Relaxed surfaces of ZnSiAs2 (I-42d)

Miller indices refer to the conventional cell with roughly a = 5.6 Å, c = 10.9 Å. A slab's termination, or an adsorbate's site, needn't be the most stable one. Unless it was free, the lattice is the bulk crystal's, which may come from another functional.

A (110) slab with CO added as an adsorbate (As12COSi6Zn6), relaxed in r2SCAN with the first 12 atoms held:
26
Lattice="6.7506 0 0 -2.096 6.4169 0 0 0 23.9506" pbc="T T F"
As -1.056 5.592 5.351
As 3.424 2.555 5.723
Zn 3.087 0.134 6.212
Si 5.506 3.53 6.237
Zn -1.978 6.265 7.589
As 0.142 2.337 7.668
Si 2.37 3.158 7.74
As 2.442 5.522 7.856
As 3.449 2.318 9.693
Zn -1.003 3.145 9.732
As -0.877 5.606 9.72
Si 1.367 6.365 9.791
Zn 2.369 3.161 11.704
As 2.491 5.613 11.737
Si -2.007 6.353 11.668
As 0.074 2.308 11.761
As -0.921 5.515 13.608
As 3.513 2.337 13.727
Si -1.007 3.145 13.711
Zn 1.419 6.292 13.881
Zn 6.422 0.056 15.241
Si 2.167 3.379 15.365
As -0.015 2.482 15.742
As 2.266 5.573 16.088
C 2.948 2.625 16.923
O 3.415 2.296 17.902

A (110) slab with CO added as an adsorbate (As12COSi6Zn6), relaxed in r2SCAN with the first 12 atoms held:
26
Lattice="6.7506 0 0 -2.096 6.4169 0 0 0 23.9506" pbc="T T F"
As -1.056 5.592 5.351
As 3.424 2.555 5.723
Zn 3.087 0.134 6.212
Si 5.506 3.53 6.237
Zn -1.978 6.265 7.589
As 0.142 2.337 7.668
Si 2.37 3.158 7.74
As 2.442 5.522 7.856
As 3.449 2.318 9.693
Zn -1.003 3.145 9.732
As -0.877 5.606 9.72
Si 1.367 6.365 9.791
Zn 2.38 3.143 11.723
As 2.502 5.604 11.724
Si -2.01 6.365 11.661
As 0.08 2.318 11.754
As -0.935 5.527 13.585
Si -0.999 3.161 13.698
As 3.526 2.338 13.792
Zn 1.401 6.265 13.837
Si 2.148 3.555 15.216
Zn 6.668 0.076 15.438
As 0.064 2.581 15.717
As 2.349 5.625 16.067
C -1.144 5.911 17.21
O -0.951 5.712 18.303
